Relaxed surfaces of AlAs (F-43m)

Miller indices refer to the conventional cell with roughly a = 5.7 Å. A slab's termination, or an adsorbate's site, needn't be the most stable one. Unless it was free, the lattice is the bulk crystal's, which may come from another functional.

A (110) slab (8 Al and 8 As atoms), relaxed in r2SCAN+rVV10:
16
Lattice="4.006 0 0 0 5.6653 0 0 0 27.9409" pbc="T T F"
As 2.003 1.508 6.75
Al 0 0.351 7.437
Al 2.003 2.743 8.873
As 0 4.163 8.989
As 2.003 1.363 10.939
Al 0 5.599 10.999
Al 2.003 2.762 12.95
As 0 4.176 12.989
As 2.003 1.344 14.952
Al 0 5.595 14.991
Al 2.003 2.766 16.941
As 0 4.195 17.002
As 2.003 1.33 18.952
Al 0 5.575 19.067
Al 2.003 3.184 20.504
As 0 4.341 21.191

A (311) slab (18 Al and 18 As atoms), relaxed in r2SCAN+rVV10 with the first 12 atoms held:
36
Lattice="6.9385 0 0 2.3128 7.6708 0 0 0 28.0122" pbc="T T F"
Al 4.626 0.697 12.084
Al 5.782 4.533 12.084
As 2.313 1.395 12.511
As 3.469 5.23 12.511
Al 2.313 3.487 13.793
Al 3.469 7.322 13.793
As 5.782 0.349 14.22
As 6.939 4.184 14.22
Al 5.782 2.441 15.501
Al 6.939 6.276 15.501
As 3.469 3.138 15.928
As 4.626 6.973 15.928
As 4.372 0.73 7.163
As 5.544 4.646 7.175
Al 6.687 0.821 7.602
Al 7.417 3.286 7.594
Al 4.58 2.794 8.499
Al 5.823 6.618 8.56
As 2.316 3.525 9.166
As 3.487 7.282 9.155
Al 1.135 1.741 10.385
Al 2.254 5.611 10.395
As 5.735 2.454 10.785
As 6.887 6.293 10.81
Al 2.333 1.397 17.151
Al 3.449 5.227 17.197
As 6.96 2.122 17.579
As 8.08 5.898 17.771
Al 5.994 0.387 18.956
Al 6.947 4.07 19.042
As 3.639 1.013 19.276
As 4.566 4.891 19.459
Al 3.005 3.141 20.172
Al 4.288 7.217 20.171
As 7.089 0.708 21.192
As 7.789 3.137 21.217
